Relaxed surfaces of Ca2NiN2 (I4/mmm)

Miller indices refer to the conventional cell with roughly a = 3.6 Å, c = 12.2 Å. A slab's termination, or an adsorbate's site, needn't be the most stable one. Unless it was free, the lattice is the bulk crystal's, which may come from another functional.

A (110) slab (12 Ca, 12 N and 6 Ni atoms), relaxed in r2SCAN:
30
Lattice="5.032 0 0 -2.516 6.0347 0 0 0 27.5987" pbc="T T F"
Ni 2.516 0 7.468
N 2.516 1.742 7.56
Ca 0 1.9 7.563
Ca 2.516 4.135 7.563
N 0 4.293 7.56
Ni 0 0 10.026
N 0 1.746 10.011
Ca 2.516 1.821 10.029
Ca 0 4.214 10.029
N 2.516 4.289 10.011
Ni 2.516 0 12.548
N 2.516 1.743 12.546
Ca 0 1.841 12.538
Ca 2.516 4.194 12.538
N 0 4.292 12.546
Ni 0 0 15.05
N 0 1.743 15.052
Ca 2.516 1.841 15.061
Ca 0 4.194 15.061
N 2.516 4.292 15.052
Ni 2.516 0 17.573
N 2.516 1.746 17.588
Ca 0 1.821 17.569
Ca 2.516 4.214 17.569
N 0 4.289 17.588
N 0 1.742 20.039
Ca 2.516 1.9 20.036
Ca 0 4.135 20.036
N 2.516 4.293 20.039
Ni 0 0 20.131

A (001) slab (8 Ca, 8 N and 4 Ni atoms), relaxed in r2SCAN:
20
Lattice="5.032 0 0 0 5.0315 0 0 0 24.7329" pbc="T T F"
Ca 0 0 7.507
Ca 2.516 2.516 7.507
N 2.516 0 7.603
N 0 2.516 7.603
Ni 2.516 0 9.346
Ni 0 2.516 9.346
N 2.516 0 11.091
N 0 2.516 11.091
Ca 0 0 11.189
Ca 2.516 2.516 11.189
Ca 2.516 0 13.544
Ca 0 2.516 13.544
N 0 0 13.642
N 2.516 2.516 13.642
Ni 0 0 15.387
Ni 2.516 2.516 15.387
N 0 0 17.13
N 2.516 2.516 17.13
Ca 2.516 0 17.226
Ca 0 2.516 17.226

A (211) slab (28 Ca, 28 N and 14 Ni atoms), relaxed in r2SCAN:
70
Lattice="6.5382 0 0 -0.7291 14.8141 0 0 0 25.5815" pbc="T T F"
Ca 2.657 2.929 7.598
Ca 5.561 10.336 7.598
N 4.815 2.102 7.922
N 1.182 9.509 7.922
Ni 6.45 1.56 8.045
Ni 2.816 8.967 8.045
N 1.573 1.045 8.361
N 4.478 8.452 8.361
Ca 3.81 0.148 8.714
Ca 0.176 7.555 8.714
Ca 3.707 6.308 9.198
Ca 0.074 13.715 9.198
Ni 1.005 4.781 9.534
N 5.935 5.415 9.518
Ni 3.909 12.188 9.534
N 2.302 12.822 9.518
N 2.627 4.126 9.669
N 5.532 11.533 9.669
Ca 4.897 3.229 10.079
Ca 1.264 10.636 10.079
Ca 1.687 1.906 10.674
Ca 4.592 9.313 10.674
N 3.948 1.015 11.019
N 0.315 8.422 11.019
Ni 5.557 0.382 11.242
Ni 1.923 7.789 11.242
N 3.542 7.144 11.438
N -0.092 14.551 11.438
Ca 5.825 6.259 11.805
Ca 2.191 13.666 11.805
Ca 2.669 4.923 12.23
Ca 5.574 12.33 12.23
N 4.923 4.031 12.569
N 1.289 11.438 12.569
Ni 0 3.418 12.791
Ni 2.905 10.825 12.791
N 1.616 2.805 13.013
N 4.52 10.212 13.013
Ca 3.869 1.913 13.352
Ca 0.235 9.32 13.352
Ca 0.713 0.576 13.776
Ca 3.618 7.984 13.776
N 5.901 7.098 14.143
N 2.267 14.505 14.143
Ni 0.981 6.453 14.339
Ni 3.886 13.861 14.339
N 2.59 5.821 14.563
N 5.494 13.228 14.563
Ca 4.851 4.93 14.907
Ca 1.217 12.337 14.907
Ca 1.641 3.606 15.503
Ca 4.545 11.013 15.503
N 3.911 2.71 15.912
N 0.277 10.117 15.912
Ni 5.534 2.055 16.047
Ni 1.9 9.462 16.048
N 0.603 1.421 16.063
N 3.507 8.828 16.063
Ca 2.831 0.528 16.383
Ca 5.736 7.935 16.383
Ca 2.728 6.687 16.868
Ca 5.633 14.094 16.868
N 4.965 5.79 17.22
N 1.331 13.197 17.22
Ni 0.088 5.276 17.536
Ni 2.993 12.683 17.536
N 1.723 4.734 17.659
N 4.627 12.141 17.659
Ca 3.881 3.907 17.984
Ca 0.248 11.314 17.984

A (211) slab (28 Ca, 28 N and 14 Ni atoms), relaxed in r2SCAN:
70
Lattice="6.5382 0 0 -0.7291 14.8141 0 0 0 27.1589" pbc="T T F"
Ca -0.066 11.578 7.606
N 2.091 10.742 7.915
Ni 3.727 10.207 8.047
N 5.391 9.701 8.37
Ca 1.08 8.789 8.703
Ca 1.782 0.01 9.211
Ca 4.6 7.538 9.17
N 0.299 6.632 9.492
Ni 4.812 13.471 9.544
N 3.183 14.005 9.543
Ni 1.914 5.992 9.622
N -0.068 12.833 9.653
N 3.535 5.435 9.926
Ca 2.204 11.873 10.077
Ca 5.766 4.602 10.251
Ca 5.522 10.615 10.665
Ca 2.775 3.286 10.787
N 1.25 9.705 11.013
Ni 0.061 1.785 11.109
N 4.999 2.431 11.08
Ni 2.865 9.087 11.237
N 1.679 1.115 11.28
N 4.486 8.457 11.436
Ca 3.956 0.208 11.706
Ca 0.23 7.579 11.789
Ca 0.01 13.655 12.223
Ca 3.614 6.274 12.259
N 5.902 5.37 12.57
N 2.239 12.78 12.597
Ni 0.973 4.738 12.807
Ni 3.853 12.164 12.797
N 2.589 4.104 13.021
N 5.472 11.543 13.003
Ca 1.188 10.651 13.341
Ca 4.879 3.221 13.386
Ca 1.717 1.883 13.818
Ca 4.564 9.313 13.772
N 0.316 8.43 14.138
N 3.971 0.991 14.156
Ni 5.59 0.37 14.361
Ni 1.932 7.796 14.351
N 3.541 7.164 14.588
N -0.063 14.568 14.562
Ca 5.828 6.26 14.899
Ca 2.165 13.693 14.936
Ca 2.675 4.955 15.369
Ca 5.487 12.325 15.453
N 4.957 4.077 15.722
Ni 0.04 3.447 15.921
N 1.226 11.419 15.879
Ni 2.844 10.749 16.049
N 1.655 2.829 16.145
N 4.444 10.102 16.078
Ca 0.13 9.248 16.371
Ca 3.92 1.919 16.493
Ca 3.676 7.932 16.907
Ca 0.701 0.661 17.082
N 5.907 7.098 17.232
Ni 0.991 6.541 17.535
N 2.244 14.515 17.506
N 5.532 13.343 17.615
Ni 3.902 13.877 17.615
N 2.606 5.902 17.666
Ca 1.123 12.524 17.948
Ca 4.843 4.996 17.988
Ca 1.825 3.745 18.455
N 4.052 2.833 18.789
Ni 5.716 2.327 19.112
N 0.814 1.793 19.244
Ca 2.971 0.957 19.553

A (116) slab (16 Ca, 16 N and 8 Ni atoms), relaxed in r2SCAN:
40
Lattice="5.0315 0 0 0 9.6638 0 0 0 28.8909" pbc="T T F"
Ca 0 7.314 7.62
N 2.516 7.18 7.696
Ni 2.516 5.961 8.924
Ca 2.516 9.081 9.127
N 0 8.983 9.211
N 2.516 4.931 10.326
Ca 0 4.901 10.448
Ni 0 7.901 10.582
Ca 0 1.248 10.68
N 2.516 1.174 10.76
N 0 6.774 11.916
Ca 2.516 6.722 11.988
Ni 2.516 0.126 12.131
Ca 2.516 3.27 12.059
N 0 3.209 12.186
Ca 0 8.691 13.545
N 2.516 8.722 13.504
Ni 0 2.162 13.606
Ca 0 5.202 13.821
N 2.516 5.113 13.9
N 0 1.106 14.992
Ca 2.516 1.017 15.071
Ni 2.516 4.058 15.286
Ca 2.516 7.193 15.347
N 0 7.161 15.387
N 2.516 3.01 16.706
Ca 0 2.949 16.833
Ni 0 6.094 16.761
Ca 0 9.162 16.904
N 2.516 9.11 16.976
N 0 5.045 18.132
Ca 2.516 4.971 18.211
Ni 2.516 7.982 18.31
Ca 2.516 1.319 18.444
N 0 1.288 18.566
N 2.516 6.9 19.68
Ca 0 6.802 19.765
Ni 0 0.259 19.968
N 0 8.704 21.196
Ca 2.516 8.569 21.272

A (114) slab (12 Ca, 12 N and 6 Ni atoms), relaxed in r2SCAN:
30
Lattice="5.032 0 0 -2.516 7.8571 0 0 0 27.0367" pbc="T T F"
Ca 0 3.047 7.605
N 2.516 3.225 7.661
Ni 2.516 4.64 8.653
Ca 2.516 1.721 9.483
N 0 1.789 9.515
N 2.516 5.891 9.859
Ca 0 5.934 9.964
Ni 0 3.055 10.694
Ca 2.516 7.84 11.222
N 2.516 0.073 11.338
N 0 4.403 11.801
Ca 2.516 4.45 11.836
Ni 2.516 1.382 12.514
Ca 0 6.296 13.318
N 2.516 6.379 13.38
N 2.516 2.693 13.657
Ca 0 2.776 13.719
Ni 2.516 7.69 14.523
Ca 2.516 4.622 15.2
N 0 4.669 15.236
N 0 1.142 15.699
Ca 2.516 1.232 15.814
Ni 0 6.017 16.343
Ca 0 3.138 17.073
N 2.516 3.181 17.178
N 0 7.283 17.522
Ca 2.516 7.351 17.554
Ni 2.516 4.432 18.384
N 2.516 5.847 19.376
Ca 0 6.024 19.432
